Relaxed surfaces of MgPd2Zn2 (P-3m1)

Miller indices refer to the conventional cell with roughly a = 4.4 Å, c = 5.1 Å. A slab's termination, or an adsorbate's site, needn't be the most stable one. Unless it was free, the lattice is the bulk crystal's, which may come from another functional.

A (01-11) slab (3 Mg, 6 Pd and 6 Zn atoms), relaxed in RPBE:
15
Lattice="4.4473 0 0 -2.2236 6.4803 0 0 0 22.4845" pbc="T T F"
Zn 2.224 3.833 7.78
Pd 0 5.166 7.775
Mg 0 0.253 7.851
Pd 2.224 1.46 8.714
Zn 0 3.004 9.187
Zn 0 5.804 10.29
Pd 0 0.832 10.654
Mg 2.224 2.289 11.242
Pd 0 3.747 11.83
Zn 2.224 5.254 12.194
Zn 0 1.574 13.298
Pd 2.224 3.119 13.771
Mg 0 4.325 14.634
Zn 2.224 0.745 14.705
Pd 2.224 5.892 14.709

A (01-11) slab with H added as an adsorbate (1 H, 6 Mg, 12 Pd and 12 Zn atoms), relaxed in RPBE with the first 18 atoms held:
31
Lattice="2.2236 6.4803 0 -8.8946 0 0 0 0 22.4845" pbc="T T F"
Zn -6.671 3.833 6.53
Zn -2.224 3.833 6.53
Pd -4.447 5.166 6.525
Pd 0 5.166 6.525
Mg -4.447 0.253 6.601
Mg 0 0.253 6.601
Pd -6.671 1.46 7.464
Pd -2.224 1.46 7.464
Zn -4.447 3.004 7.937
Zn 0 3.004 7.937
Zn -4.447 5.804 9.04
Zn 0 5.804 9.04
Pd -4.447 0.832 9.404
Pd 0 0.832 9.404
Mg -6.671 2.289 9.992
Mg -2.224 2.289 9.992
Pd -4.447 3.747 10.58
Pd 0 3.747 10.58
Zn -6.677 5.245 10.924
Zn -2.229 5.261 10.953
Zn -4.434 1.579 12.03
Zn 0.004 1.57 12.046
Pd -2.225 3.135 12.511
Pd -6.658 3.14 12.584
Zn -6.672 0.731 13.393
Mg -4.413 4.338 13.396
Mg -0.017 4.34 13.369
Zn -2.206 0.775 13.47
Pd -6.669 5.866 13.486
Pd -2.21 5.919 13.473
H -6.654 4.168 14.105

A (01-11) slab with H added as an adsorbate (1 H, 6 Mg, 12 Pd and 12 Zn atoms), relaxed in RPBE with the first 18 atoms held:
31
Lattice="2.2236 6.4803 0 -8.8946 0 0 0 0 22.4845" pbc="T T F"
Zn -6.671 3.833 6.53
Zn -2.224 3.833 6.53
Pd -4.447 5.166 6.525
Pd 0 5.166 6.525
Mg -4.447 0.253 6.601
Mg 0 0.253 6.601
Pd -6.671 1.46 7.464
Pd -2.224 1.46 7.464
Zn -4.447 3.004 7.937
Zn 0 3.004 7.937
Zn -4.447 5.804 9.04
Zn 0 5.804 9.04
Pd -4.447 0.832 9.404
Pd 0 0.832 9.404
Mg -6.671 2.289 9.992
Mg -2.224 2.289 9.992
Pd -4.447 3.747 10.58
Pd 0 3.747 10.58
Zn -6.678 5.246 10.94
Zn -2.222 5.243 10.94
Zn -4.455 1.552 12.013
Zn 0.039 1.568 12.023
Pd -6.664 3.12 12.518
Pd -2.196 3.162 12.6
Mg 0.025 4.422 13.342
Mg -4.437 4.344 13.374
Pd -6.642 5.918 13.459
Pd -2.212 5.951 13.476
Zn -6.656 0.786 13.551
Zn -2.197 0.811 13.616
H -2.158 2.705 14.21
